Relaxed structures from a DFT study of interstitial B in ScAl7N8 (Cm)

They can include metastable forms and reference structures, such as a clean host or a free molecule. Learned potentials proposed many of the starting structures, and made any amorphous part.

A periodic cell (Al56BN64Sc8, charge -2, atomic moments summing to 0.5 μB), relaxed in r2SCAN:
129
Lattice="-10.0372 -6.3218 -0.0035 10.0372 -6.3218 0.0035 0.0141 -6.3218 10.9645" pbc="T T T"
Al 0.017 -9.468 0.021
N 1.979 -9.48 0.009
Sc 4.979 -9.474 0.003
Al -4.959 -6.306 0.026
N -3.011 -6.307 0.013
N 2.008 -6.306 0.001
Al 5.045 -6.323 0.027
N 7.002 -6.324 0.014
N -3.014 -3.144 0.013
N 2.027 -3.162 0.087
Al 0.086 -3.241 0.244
Al 2.529 -11.081 0.939
Al -2.459 -11.046 0.927
Al -7.472 -7.875 0.948
Al -2.444 -7.907 0.931
Al 2.5 -7.863 0.933
Al 7.561 -7.929 0.947
N -0.571 -10.995 0.966
N -0.568 -7.963 0.967
N -5.587 -7.792 0.986
N 4.399 -7.795 0.991
N -5.622 -4.837 0.988
Al 2.551 -4.773 0.957
N 4.442 -4.84 0.994
Al -2.447 -4.693 0.953
N -0.606 -1.693 1.062
N -0.619 -4.666 1.261
Al -4.969 -11.075 2.738
Al 0.024 -11.041 2.739
Al -4.965 -7.875 2.739
Al 0.023 -7.906 2.735
Al 5.037 -7.885 2.742
Al -5 -4.753 2.744
N -3.061 -11.071 2.752
N 1.935 -11.049 2.754
Al -10.007 -7.919 2.782
N -8.092 -7.914 2.762
N -3.059 -7.881 2.755
N 1.936 -7.905 2.759
N 6.944 -7.89 2.764
N -3.11 -4.747 2.772
N 1.971 -4.723 2.791
Al 0.064 -4.742 2.884
N -5.647 -6.323 3.54
N 4.409 -6.316 3.543
Al 2.51 -12.641 3.638
Al -2.483 -9.474 3.646
N -0.599 -9.48 3.572
Al 2.529 -6.32 3.64
N -0.623 -3.142 3.61
Al -2.436 -12.647 3.651
N -0.524 -12.639 3.655
Al -7.428 -9.475 3.656
N -5.512 -9.475 3.656
Al 2.556 -9.476 3.657
N 4.474 -9.479 3.657
Al 7.528 -9.485 3.651
Al -2.432 -6.305 3.658
N -0.519 -6.338 3.708
Al 0.028 -12.677 5.485
N 1.984 -12.65 5.483
Sc -5.002 -12.633 5.473
N -2.943 -12.648 5.473
Sc 5.019 -12.639 5.481
Sc -10.005 -9.501 5.49
N -7.938 -9.482 5.47
Al -4.962 -9.474 5.51
N -3.009 -9.476 5.502
N 2.059 -9.473 5.483
Al 5.053 -9.483 5.497
N 6.99 -9.487 5.497
N -2.96 -6.31 5.474
Al 0.049 -6.302 5.504
N 2.006 -6.295 5.479
Sc -0.022 -9.48 5.566
Al -2.475 -14.221 6.429
N -0.584 -14.176 6.427
Al 2.558 -14.237 6.414
N -0.587 -11.227 6.449
Al -2.455 -11.082 6.44
Al 2.55 -11.05 6.419
Al 7.558 -11.073 6.435
Al -7.46 -11.041 6.422
N -5.612 -7.992 6.448
N 4.456 -7.988 6.435
Al -2.457 -7.865 6.45
Al 2.583 -7.889 6.393
N -0.583 -7.74 6.432
N -5.585 -10.961 6.465
N 4.428 -10.966 6.455
N -0.592 -4.827 6.469
N -3.132 -14.255 8.225
Al 0.054 -14.337 8.187
N 1.957 -14.235 8.22
Al 5.006 -14.217 8.222
Al 0.061 -11.323 8.198
Al -10.002 -11.067 8.219
N -8.09 -11.051 8.224
N -3.097 -11.055 8.22
N 1.956 -11.135 8.203
Al -4.973 -11.036 8.227
Al 4.992 -11.022 8.237
N 6.913 -11.033 8.238
N -3.178 -7.851 8.2
Al 4.998 -7.927 8.227
N 2.035 -7.757 8.164
Al 0.111 -7.748 8.167
N -0.667 -12.899 8.915
N -5.645 -9.477 9.018
N 4.287 -9.47 9.017
N -0.653 -6.248 8.991
N -0.532 -15.854 9.141
Al -2.454 -15.801 9.132
Al 2.52 -15.803 9.121
Al -7.422 -12.603 9.134
Al -2.496 -12.649 9.097
Al 7.51 -12.64 9.102
Al -2.47 -9.437 9.113
B -0.432 -9.355 9.083
Al 2.294 -9.436 9.102
N -5.519 -12.62 9.154
Al 2.56 -12.649 9.157
N 4.467 -12.634 9.159
N -0.543 -10.609 9.807
Sc -0.114 -12.46 10.865
Sc 4.969 -9.479 10.932
Sc -0.021 -6.408 10.915
N -2.966 -15.799 10.96
N -7.973 -12.644 10.952

A periodic cell (Al28BN32Sc4, charge -2, atomic moments summing to 0.5 μB), relaxed in r2SCAN:
65
Lattice="-5.0116 6.3218 5.4805 5.0116 6.3218 -5.4805 -5.0257 6.3218 -5.484" pbc="T T T"
Al 0.022 11.147 -8.21
N -0.637 9.581 -7.398
Al -2.597 12.697 -7.4
N -0.741 12.69 -7.425
Al -2.517 9.548 -7.343
Sc -4.96 6.38 -5.502
N -2.888 6.367 -5.521
Al 0.04 6.358 -5.495
N 1.993 6.388 -5.479
Al -5.004 9.491 -5.492
N -3.098 9.493 -5.53
N 2.182 9.538 -5.512
Sc 0.079 9.735 -5.493
N -2.998 12.691 -5.533
N -3.112 15.896 -5.531
Al -0.549 12.673 -5.444
N -0.534 7.927 -4.62
Al -2.416 7.969 -4.621
Al 2.579 7.968 -4.573
N -5.584 8.015 -4.506
N -5.459 10.946 -4.45
Al -2.711 11.078 -4.528
Al -2.714 14.311 -4.529
N -5.466 14.441 -4.457
N -5.574 17.392 -4.507
N -0.894 11.126 -4.409
Al 0.054 4.757 -2.853
N -3.043 4.784 -2.79
N 1.927 4.766 -2.796
N -3.034 7.972 -2.801
Al 0.058 7.981 -2.849
N 1.929 7.988 -2.795
Al 0.014 11.152 -2.8
Al -4.986 7.919 -2.722
Al -4.995 11.062 -2.675
N -3.128 11.106 -2.666
Al -5 14.321 -2.684
N -3.134 14.297 -2.659
N -0.492 6.371 -2.154
Al -2.374 6.376 -1.986
Al -2.41 3.218 -1.861
N -0.509 3.208 -1.867
Al -7.523 9.527 -1.857
N -5.641 9.483 -1.905
Al -2.398 9.545 -1.87
N -0.5 9.535 -1.879
Al -7.45 12.699 -1.882
N -5.557 12.692 -1.852
N -0.608 12.69 -1.939
Al -2.503 12.7 -1.85
N -2.197 6.363 -0.091
Sc -0.149 6.369 -0.073
B -3.634 6.516 0.003
Sc -4.872 9.257 -0.013
N -2.776 9.588 -0.044
Al 0.005 9.583 -0.012
Al -2.348 4.757 0.912
Al -2.36 8.026 0.909
Al -7.421 11.085 0.861
N -5.537 11.105 0.858
Al -2.423 11.134 0.907
N -5.919 7.904 1.074
N -3.053 4.802 2.703
Al -5 7.909 2.677
N -3.052 7.957 2.723

A periodic cell (Al28BN32Sc4, charge -2, atomic moments summing to 0.5 μB), relaxed in r2SCAN:
65
Lattice="-5.0116 6.3218 5.4805 5.0116 6.3218 -5.4805 -5.0257 6.3218 -5.484" pbc="T T T"
Al -0.015 11.011 -8.204
Al -2.537 9.452 -7.253
N -0.643 9.473 -7.35
Al -2.426 12.604 -7.277
N -0.53 12.623 -7.292
N -2.767 12.517 -5.454
N -2.905 6.274 -5.423
Al 0.002 6.347 -5.408
N 1.906 6.342 -5.441
N -3.057 9.429 -5.403
Sc 0.028 9.447 -5.427
Al -5.01 9.498 -5.415
N 2.097 9.475 -5.438
Al -0.043 12.567 -5.42
Sc -4.856 12.938 -5.412
B -3.694 15.434 -5.402
Sc -5.005 18.809 -5.416
N -5.592 7.939 -4.53
Al -2.474 7.855 -4.491
Al 2.567 7.881 -4.532
Al -2.45 10.994 -4.49
N -5.572 11.068 -4.538
Al -2.395 14.093 -4.479
N -0.6 7.812 -4.424
N -0.576 11.075 -4.427
N -5.967 14.261 -4.332
N -5.909 17.367 -4.35
Al -4.994 7.862 -2.761
Al -5.002 11.082 -2.77
N -3.086 4.705 -2.705
N -3.122 7.845 -2.713
N 1.956 7.862 -2.719
Al -0.003 11.015 -2.655
N -3.127 11.067 -2.716
N -3.083 14.191 -2.656
Al -5.032 14.254 -2.738
N 1.875 4.723 -2.598
Al 0.006 4.78 -2.589
Al 0.002 7.918 -2.633
N -5.55 9.468 -2.057
Al -7.435 9.459 -1.885
N -0.772 9.478 -1.877
Al -2.459 3.132 -1.795
N -0.566 3.15 -1.771
Al -2.529 6.307 -1.769
N -0.645 6.353 -1.815
Al -2.624 9.461 -1.839
Al -7.465 12.611 -1.775
N -5.562 12.632 -1.777
Al -2.541 12.604 -1.777
N -0.662 12.581 -1.846
N -3.145 6.256 0.03
N -7.285 9.496 0.017
Sc -5.212 9.47 0.016
N -3.024 9.47 0.029
Al -0.577 9.492 0.101
Al -2.431 4.755 0.948
Al -2.742 7.842 1.029
Al -7.368 11.087 1.009
Al -2.712 11.075 1.031
N -5.493 7.712 1.101
N -5.473 11.218 1.115
N -3.072 4.724 2.784
Al -5.024 7.842 2.873
N -3.159 7.854 2.906

A periodic cell (Al28BN32Sc4, atomic moments summing to 0.6 μB), relaxed in r2SCAN:
65
Lattice="-5.0116 6.3218 5.4805 5.0116 6.3218 -5.4805 -5.0257 6.3218 -5.484" pbc="T T T"
Al -0.009 11.055 -8.243
N -0.631 9.491 -7.432
Al -2.512 9.49 -7.321
Al -2.453 12.673 -7.325
N -0.554 12.66 -7.329
B -3.461 15.745 -5.754
Al 0.043 6.376 -5.491
Al -5.017 9.494 -5.489
N -3.072 9.494 -5.486
Sc -0.003 9.493 -5.503
N 2.07 9.491 -5.517
Sc -5.016 12.724 -5.476
N -2.926 12.694 -5.481
Sc -5.024 18.908 -5.483
Al -2.499 7.913 -4.572
Al 2.55 7.898 -4.626
N -5.612 7.983 -4.552
N -5.614 11.003 -4.551
Al -2.497 11.072 -4.572
N -0.627 7.835 -4.536
N -0.627 11.151 -4.536
N -5.786 14.276 -4.454
N -5.751 17.323 -4.474
Al -2.29 14.072 -4.38
Al -5.017 7.909 -2.782
N -3.133 7.903 -2.774
Al -0.024 7.911 -2.772
N 1.905 7.852 -2.846
Al -5.02 11.073 -2.78
N -3.137 11.081 -2.776
Al -0.027 11.073 -2.772
Al -5.028 14.244 -2.758
N -3.102 4.78 -2.699
Al 0.056 4.794 -2.679
N 1.931 4.767 -2.675
N -3.105 14.206 -2.7
Al -7.52 9.483 -2.144
N -5.653 9.49 -2.011
N -0.717 9.494 -1.954
Al -2.461 3.172 -1.866
N -0.548 3.172 -1.853
N -0.648 6.362 -1.92
Al -2.582 9.493 -1.908
N -0.651 12.625 -1.928
Al -2.535 6.365 -1.83
Al -7.467 12.63 -1.837
N -5.565 12.642 -1.839
Al -2.536 12.618 -1.836
Al -4.977 6.286 -0.016
N -3.068 6.318 -0.024
Sc -5.16 9.498 0.009
N -2.968 9.489 -0.026
Al -0.497 9.466 -0.035
N -7.948 12.616 0.003
N -3.055 12.657 -0.027
N -7.337 9.505 0.456
Al -2.465 4.761 0.86
N -5.44 7.727 1.031
Al -2.62 7.884 0.967
Al -2.597 11.088 0.961
N -5.442 11.265 1.034
Al -7.305 11.242 1.098
N -3.107 4.798 2.651
Al -4.959 7.872 2.803
N -3.088 7.891 2.814

A periodic cell (Al28BN32Sc4, atomic moments summing to 0.5 μB), relaxed in r2SCAN:
65
Lattice="-5.0116 6.3218 5.4805 5.0116 6.3218 -5.4805 -5.0257 6.3218 -5.484" pbc="T T T"
Al 0.088 10.987 -8.151
N -0.59 9.418 -7.367
Al -2.485 9.42 -7.282
Al -2.419 12.613 -7.338
N -0.516 12.601 -7.325
Al -0.381 6.4 -5.451
N 1.367 7.222 -5.538
Sc 0.16 9.288 -5.465
N -3.104 9.454 -5.496
N 2.231 9.622 -5.503
Sc -4.949 12.619 -5.489
N -2.881 12.609 -5.506
Al -4.924 15.738 -5.459
N -2.997 15.778 -5.482
Al -2.414 10.991 -4.624
N -0.529 11.051 -4.558
Al -2.409 14.196 -4.598
Al -2.624 7.911 -4.501
N -5.567 7.978 -4.495
N -5.564 10.982 -4.497
N -5.571 14.271 -4.496
N -0.813 7.853 -4.381
Al 2.617 8.134 -4.433
N -5.452 17.187 -4.439
Al 0.06 4.741 -2.751
N -3.051 10.977 -2.825
Al 0.064 11.017 -2.789
N -3.033 14.221 -2.808
N -3.038 4.709 -2.71
N 1.976 4.687 -2.69
Al -4.984 7.887 -2.704
N -3.114 7.894 -2.668
Al 0.004 7.866 -2.722
N 1.94 7.903 -2.695
Al -4.969 11.024 -2.747
Al -4.955 14.189 -2.729
Al -2.405 12.583 -2.12
N -0.545 12.614 -2.02
Al -2.382 3.143 -1.851
N -0.487 3.129 -1.873
N -0.591 6.288 -1.925
N -5.629 9.467 -1.939
Al -7.51 12.615 -1.868
N -5.609 12.598 -1.86
Al -2.481 6.303 -1.833
Al -7.506 9.488 -1.828
Al -2.414 9.463 -1.824
N -0.502 9.471 -1.802
B -2.854 12.463 -0.051
Al 0.005 3.167 -0.009
Al -4.962 6.267 0.005
N -3.015 6.33 0.007
N -2.896 9.433 0.012
Sc -4.971 9.498 -0.008
N -7.983 12.618 -0.014
Sc -0.072 12.574 -0.014
Al -2.409 4.803 0.937
N -5.548 7.791 0.94
Al -2.425 7.869 0.933
Al -7.519 11.041 0.956
N -5.623 11.156 0.983
Al -2.275 10.837 1.074
N -3.057 4.722 2.732
Al -4.931 7.878 2.7
N -3.041 7.872 2.734

A periodic cell (Al28BN32Sc4, charge +3), relaxed in HSE06:
65
Lattice="-5.0116 6.3218 5.4805 5.0116 6.3218 -5.4805 -5.0257 6.3218 -5.484" pbc="T T T"
Al 0.134 11.229 -8.111
N -0.669 9.481 -7.671
Al -2.702 9.481 -7.317
Al -2.497 12.67 -7.297
N -0.558 12.692 -7.277
Al -4.846 15.803 -5.677
Sc -0.087 9.481 -5.558
N 2.001 6.309 -5.467
N -3.022 9.481 -5.472
N 1.982 9.482 -5.507
N -3.037 12.666 -5.472
N -2.988 15.803 -5.49
Al 0.025 6.312 -5.437
Al -5 9.481 -5.444
Al 2.528 7.932 -4.553
N -0.601 7.83 -4.544
Al -2.501 7.868 -4.544
N -5.611 7.962 -4.524
N -5.611 11.001 -4.524
Al -2.501 11.094 -4.543
N -0.601 11.132 -4.544
Al -2.445 14.191 -4.538
N -5.646 14.537 -4.373
N -5.646 17.068 -4.373
B -5.784 15.803 -3.65
Al -4.991 7.947 -2.754
Al 0.029 7.88 -2.784
Al -4.991 11.016 -2.754
Al 0.028 11.082 -2.784
N -3.048 4.745 -2.711
Al -0.007 4.777 -2.702
N 1.906 4.765 -2.708
N -3.087 7.913 -2.733
N 1.927 7.894 -2.748
N -3.087 11.05 -2.733
N -3.048 14.217 -2.712
Al -4.877 14.055 -2.63
N -5.641 9.481 -1.959
N -0.603 6.356 -1.892
Al -7.503 9.481 -1.906
N -0.541 9.481 -1.877
N -0.604 12.606 -1.892
Al -2.412 3.159 -1.81
N -0.508 3.159 -1.808
Al -2.477 6.359 -1.84
Al -2.47 9.481 -1.84
Al -7.51 12.615 -1.816
N -5.571 12.592 -1.797
Al -2.478 12.603 -1.84
Al -4.987 6.328 0.044
N -3.01 6.331 0.013
Sc -0.073 6.387 0.045
Sc -5.092 9.482 -0.013
N -3.011 9.481 -0.007
N -8.049 12.617 0.009
Sc -0.074 12.575 0.045
Al -2.484 4.709 0.928
Al -2.651 7.916 0.948
Al -2.651 11.046 0.949
Al -7.457 11.093 0.944
N -5.585 7.802 1.004
N -5.585 11.16 1.004
N -3.085 4.747 2.733
Al -5.018 7.863 2.778
N -3.106 7.874 2.771

A periodic cell (Al28BN32Sc4, charge +2, net moment 1 μB), relaxed in HSE06:
65
Lattice="-5.0116 6.3218 5.4805 5.0116 6.3218 -5.4805 -5.0257 6.3218 -5.484" pbc="T T T"
Al 0.136 11.185 -8.133
N -0.651 9.481 -7.631
Al -2.647 9.481 -7.358
Al -2.491 12.667 -7.298
N -0.546 12.674 -7.288
Sc -0.086 9.481 -5.563
Al -4.847 15.803 -5.623
N 1.999 6.3 -5.46
Al -4.991 9.481 -5.456
N -3.023 9.481 -5.487
N 1.989 9.481 -5.496
N -3.032 12.664 -5.477
N -2.978 15.803 -5.484
Al 0.035 6.309 -5.438
Al -2.497 7.871 -4.557
Al 2.53 7.924 -4.55
Al -2.498 11.091 -4.557
N -0.596 7.827 -4.54
N -5.609 7.965 -4.525
N -5.609 10.997 -4.525
N -0.597 11.134 -4.54
Al -2.45 14.185 -4.535
N -5.631 14.51 -4.388
N -5.631 17.096 -4.388
B -5.992 15.803 -3.648
Al -4.99 7.94 -2.755
Al 0.027 7.884 -2.776
Al -4.99 11.022 -2.756
Al 0.027 11.078 -2.777
N -3.039 4.744 -2.708
Al -0.007 4.781 -2.702
N 1.89 4.787 -2.697
N -3.085 7.915 -2.745
N 1.929 7.896 -2.743
N -3.085 11.046 -2.745
Al -4.876 14.099 -2.653
N -3.039 14.218 -2.708
N -5.643 9.481 -1.962
N -0.613 6.36 -1.893
Al -7.506 9.481 -1.899
N -0.53 9.481 -1.855
N -0.613 12.602 -1.893
Al -2.417 3.159 -1.803
N -0.518 3.159 -1.813
Al -2.486 6.364 -1.834
Al -2.467 9.481 -1.845
Al -7.503 12.617 -1.817
N -5.558 12.61 -1.808
Al -2.487 12.598 -1.834
Al -4.977 6.331 0.043
N -3.013 6.341 0.02
Sc -0.079 6.396 0.048
Sc -5.092 9.481 -0.014
N -3.034 9.481 -0.044
N -8.044 12.62 0.004
Sc -0.079 12.566 0.048
Al -2.482 4.717 0.93
Al -7.462 11.099 0.946
N -5.592 7.801 1.004
Al -2.601 7.953 0.966
Al -2.601 11.009 0.966
N -5.592 11.161 1.004
N -3.083 4.745 2.738
Al -5.019 7.859 2.779
N -3.121 7.853 2.784

A periodic cell (Al28BN32Sc4, charge +1), relaxed in HSE06:
65
Lattice="-5.0116 6.3218 5.4805 5.0116 6.3218 -5.4805 -5.0257 6.3218 -5.484" pbc="T T T"
Al 0.171 11.166 -8.14
N -0.575 9.482 -7.607
Al -2.575 9.482 -7.456
Al -2.467 12.673 -7.291
N -0.512 12.674 -7.292
Sc -0.068 9.481 -5.56
Al -4.811 15.803 -5.596
Al -4.947 9.482 -5.473
N -2.983 9.48 -5.523
N 2.013 9.483 -5.488
N -3.008 12.671 -5.474
N -2.935 15.804 -5.482
Al 0.082 6.299 -5.432
Al -2.47 7.874 -4.579
Al 2.554 7.916 -4.552
Al -2.47 11.088 -4.58
N -0.566 7.819 -4.539
N -5.583 7.97 -4.533
N -5.583 10.993 -4.532
N -0.567 11.143 -4.539
Al -2.429 14.182 -4.527
N -5.561 14.497 -4.395
N -5.56 17.11 -4.395
B -6.078 15.807 -3.645
Al -4.964 7.941 -2.766
N -3.061 7.916 -2.766
Al 0.051 7.887 -2.773
Al -4.964 11.024 -2.764
N -3.06 11.048 -2.767
Al 0.05 11.076 -2.773
N -3.002 4.749 -2.697
Al 0.007 4.795 -2.695
N 1.88 4.832 -2.671
N 1.954 7.901 -2.742
Al -4.843 14.119 -2.661
N -3.004 14.214 -2.696
N -5.627 9.482 -1.977
N -0.603 6.374 -1.891
Al -7.487 9.482 -1.902
Al -2.45 9.482 -1.865
N -0.604 12.59 -1.893
Al -2.394 3.16 -1.794
N -0.502 3.16 -1.818
Al -2.469 6.378 -1.822
N -0.504 9.482 -1.845
Al -7.479 12.613 -1.812
N -5.524 12.612 -1.809
Al -2.471 12.585 -1.822
N -3.057 9.481 -0.107
Al -4.931 6.341 0.048
N -2.976 6.37 0.037
Sc -0.064 6.403 0.05
Sc -5.087 9.483 -0.025
N -8.02 12.615 0.005
N -2.974 12.596 0.038
Sc -0.065 12.56 0.048
Al -2.457 4.729 0.928
N -5.575 7.801 1.006
Al -2.539 8.044 1.015
Al -2.541 10.919 1.013
Al -7.439 11.104 0.953
N -5.574 11.162 1.007
N -3.058 4.741 2.738
Al -5.006 7.848 2.784
N -3.132 7.811 2.81

A periodic cell (Al28BN32Sc4, net moment 1 μB), relaxed in HSE06:
65
Lattice="-5.0116 6.3218 5.4805 5.0116 6.3218 -5.4805 -5.0257 6.3218 -5.484" pbc="T T T"
Al 0.011 11.126 -8.231
Al -2.519 9.539 -7.354
N -0.637 9.565 -7.411
Al -2.557 12.697 -7.418
N -0.671 12.697 -7.394
Sc -4.994 6.38 -5.506
Al 0.027 6.361 -5.493
N 1.98 6.383 -5.489
Al -4.983 9.491 -5.497
N -3.076 9.494 -5.527
N 2.11 9.547 -5.509
Sc 0.021 9.642 -5.492
N -2.937 12.693 -5.525
Al -4.994 15.907 -5.5
N -3.089 15.896 -5.53
Al -0.648 12.701 -5.437
Al -2.439 7.948 -4.614
N -0.557 7.903 -4.587
Al 2.566 7.964 -4.585
N -5.594 8.026 -4.519
N -5.452 10.978 -4.477
Al -2.652 11.058 -4.517
Al -2.666 14.335 -4.515
N -5.456 14.41 -4.487
N -5.589 17.378 -4.52
N -0.818 11.13 -4.439
N -3.057 4.784 -2.782
Al 0.059 4.765 -2.832
N 1.938 4.774 -2.793
N -3.053 7.953 -2.779
Al 0.061 7.977 -2.829
N 1.939 7.979 -2.792
Al 0.006 11.14 -2.786
Al -5 7.946 -2.749
Al -4.981 11.073 -2.686
N -3.109 11.098 -2.678
Al -4.988 14.313 -2.693
N -3.118 14.3 -2.67
Al -2.33 6.364 -2.074
N -0.482 6.371 -2.078
Al -2.415 3.221 -1.852
N -0.507 3.217 -1.854
Al -7.524 9.533 -1.869
N -5.641 9.501 -1.917
Al -2.405 9.532 -1.864
N -0.501 9.531 -1.864
Al -7.453 12.697 -1.879
N -5.552 12.694 -1.857
Al -2.495 12.699 -1.853
N -0.602 12.694 -1.945
N -2.302 6.348 -0.085
Sc -0.071 6.368 -0.059
N -7.942 12.691 -0.051
B -3.649 6.488 0.01
Sc -4.948 9.383 -0.009
N -2.859 9.558 -0.041
Al -2.302 8.093 0.946
Al -7.447 11.109 0.864
N -5.562 11.135 0.887
Al -2.44 11.125 0.895
Al -2.294 4.669 0.954
N -5.857 7.939 1.059
N -3.062 4.809 2.684
Al -5.012 7.93 2.7
N -3.063 7.944 2.685

A periodic cell (Al28BN32Sc4, charge -1, net moment 2 μB), relaxed in HSE06:
65
Lattice="-5.0116 6.3218 5.4805 5.0116 6.3218 -5.4805 -5.0257 6.3218 -5.484" pbc="T T T"
Al 0.073 10.979 -8.16
N -0.58 9.411 -7.352
Al -2.411 12.611 -7.359
Al -2.475 9.423 -7.282
N -0.508 12.601 -7.324
N 1.281 7.206 -5.538
Sc 0.173 9.248 -5.461
Al -5.015 9.505 -5.485
N -3.103 9.469 -5.498
N 2.24 9.606 -5.507
Sc -4.933 12.624 -5.49
N -2.875 12.611 -5.519
Al -4.936 15.736 -5.451
N -3.009 15.775 -5.488
Al -0.375 6.406 -5.431
Al -2.399 10.996 -4.617
N -0.514 11.028 -4.578
Al -2.404 14.197 -4.601
Al -2.671 7.901 -4.502
N -5.508 8.022 -4.471
Al 2.639 8.071 -4.488
N -5.548 11.007 -4.493
N -5.554 14.251 -4.487
N -0.862 7.87 -4.369
N -5.473 17.179 -4.441
Al 0.052 4.743 -2.756
N -3.038 10.999 -2.809
Al 0.078 11.011 -2.808
N -3.024 14.221 -2.812
N -3.049 4.707 -2.704
N 1.969 4.68 -2.69
Al -4.982 7.903 -2.693
Al 0 7.866 -2.737
N 1.944 7.9 -2.712
Al -4.965 11.037 -2.735
Al -4.952 14.175 -2.708
N -3.115 7.898 -2.646
Al -2.359 12.607 -2.077
N -0.488 12.608 -2.067
Al -2.378 3.137 -1.852
N -0.48 3.128 -1.875
N -0.585 6.29 -1.916
N -5.619 9.48 -1.914
N -5.636 12.591 -1.857
Al -2.479 6.302 -1.832
Al -7.501 9.479 -1.84
Al -2.406 9.469 -1.817
N -0.493 9.47 -1.802
Al -7.537 12.611 -1.848
Al -4.962 6.261 0.01
N -3.012 6.314 0.01
N -2.897 9.391 0.011
Sc -4.958 9.523 0
B -2.754 12.529 -0.029
N -8.04 12.617 -0.012
Sc -0.205 12.592 -0.017
Al -2.397 4.782 0.936
N -5.539 7.811 0.916
Al -2.411 7.854 0.936
Al -7.55 11.055 0.949
Al -2.318 10.847 1.04
N -5.655 11.15 0.991
N -3.047 4.712 2.726
Al -4.92 7.878 2.681
N -3.034 7.877 2.731

A periodic cell (Al28BN32Sc4, charge -2, net moment 1 μB), relaxed in HSE06:
65
Lattice="-5.0116 6.3218 5.4805 5.0116 6.3218 -5.4805 -5.0257 6.3218 -5.484" pbc="T T T"
Al 0.006 11.023 -8.164
N -0.628 9.443 -7.384
Al -2.433 12.638 -7.371
Al -2.509 9.448 -7.312
N -0.531 12.654 -7.326
Sc 0.039 9.388 -5.477
N -3.031 9.476 -5.482
N 2.1 9.506 -5.461
Sc -4.941 12.619 -5.494
N -2.882 12.646 -5.524
N -3.145 15.777 -5.53
Al -4.96 9.513 -5.45
Al -2.42 11.06 -4.603
N -0.542 11.113 -4.58
Al -2.408 14.278 -4.642
N -0.679 7.767 -4.492
Al -2.579 7.859 -4.539
Al 2.67 7.997 -4.451
N -5.571 11.002 -4.483
N -5.569 14.225 -4.499
N -5.493 17.201 -4.455
N -5.49 8.081 -4.438
N -3.061 14.29 -2.86
Al -0.028 4.749 -2.757
Al 0.026 7.866 -2.763
N -3.043 11.055 -2.821
Al 0.072 11.056 -2.81
N 1.921 4.701 -2.675
N -3.07 7.909 -2.702
N 1.939 7.926 -2.692
Al -4.961 7.959 -2.679
Al -4.967 11.087 -2.687
Al -4.982 14.217 -2.743
N -3.146 4.713 -2.621
N -0.493 12.648 -2.105
Al -2.381 12.697 -2.074
N -0.61 6.324 -1.916
N -5.613 9.521 -1.87
Al -2.404 9.496 -1.851
N -0.508 9.483 -1.893
N -5.671 12.674 -1.862
Al -2.427 3.133 -1.82
N -0.513 3.144 -1.804
Al -2.504 6.31 -1.83
Al -7.506 9.506 -1.816
Al -7.578 12.646 -1.842
B -2.769 12.645 -0.072
N -3.031 6.287 0.014
Al -4.982 6.353 0.006
N -2.749 9.329 -0.026
Al -0.03 9.414 -0.009
Sc -4.825 9.733 0.025
N -3.812 11.649 0.021
N -8.097 12.634 -0.018
Sc -0.344 12.65 -0.022
Al -5.419 12.497 0.051
Al -2.427 4.734 0.934
Al -2.415 7.828 0.934
N -5.534 7.912 0.888
Al -2.394 10.905 1.014
Al -7.766 11.026 0.973
N -5.964 11.044 1.125
N -3.053 4.734 2.724
Al -4.954 7.925 2.661
N -3.068 7.905 2.72

A periodic cell (Al28BN32Sc4, charge -3), relaxed in HSE06:
65
Lattice="-5.0116 6.3218 5.4805 5.0116 6.3218 -5.4805 -5.0257 6.3218 -5.484" pbc="T T T"
Al 0.046 10.988 -8.226
Al -2.424 12.63 -7.722
N -0.608 9.42 -7.402
N -0.496 12.629 -7.377
Al -2.502 9.405 -7.311
Sc -4.895 12.627 -5.571
N -2.853 12.629 -5.619
B 2.042 6.309 -5.456
Sc 0.05 9.367 -5.482
N -3.026 9.475 -5.501
Al -4.947 9.553 -5.516
N 2.101 9.582 -5.484
Al -0.005 12.629 -5.52
Al -4.949 15.709 -5.515
N -3.027 15.784 -5.501
Al -0.036 6.306 -5.44
Sc 4.595 6.308 -5.429
Al -2.608 7.855 -4.552
Al -2.419 11.066 -4.64
N -0.54 11.094 -4.569
Al -2.419 14.193 -4.641
N -0.743 7.8 -4.486
Al 2.648 8.078 -4.459
N -5.462 8.18 -4.495
N -5.576 11.048 -4.541
N -5.576 14.21 -4.543
N -5.465 17.081 -4.493
N 2.923 6.306 -4.149
Al -0.032 4.711 -2.772
Al -0.034 7.901 -2.773
N -3.07 11.035 -2.846
Al -4.979 11.072 -2.765
Al 0.059 11.067 -2.788
Al -4.981 14.187 -2.766
N -3.073 14.224 -2.848
N 1.832 4.549 -2.678
N -3.079 4.695 -2.695
Al -4.967 7.949 -2.746
N -3.081 7.92 -2.696
N 1.83 8.065 -2.679
N -0.545 12.63 -2.066
N -0.633 6.306 -1.963
N -0.553 3.116 -1.853
Al -2.52 6.308 -1.852
N -5.618 9.517 -1.922
N -0.551 9.498 -1.854
Al -2.431 12.63 -1.943
Al -2.446 3.098 -1.83
Al -7.512 9.528 -1.83
Al -2.444 9.515 -1.831
Al -7.538 12.629 -1.792
N -5.615 12.629 -1.846
N -3.062 6.307 -0.015
N -2.914 9.356 -0.006
Sc -4.964 9.569 -0.001
N -8.145 12.629 -0.006
Al -2.435 4.783 0.919
N -5.551 7.841 0.911
Al -2.436 7.833 0.917
Al -7.62 11.082 0.929
Al -2.366 10.857 1.022
N -5.756 11.136 0.996
N -3.05 4.761 2.727
Al -4.953 7.87 2.692
N -3.051 7.851 2.726
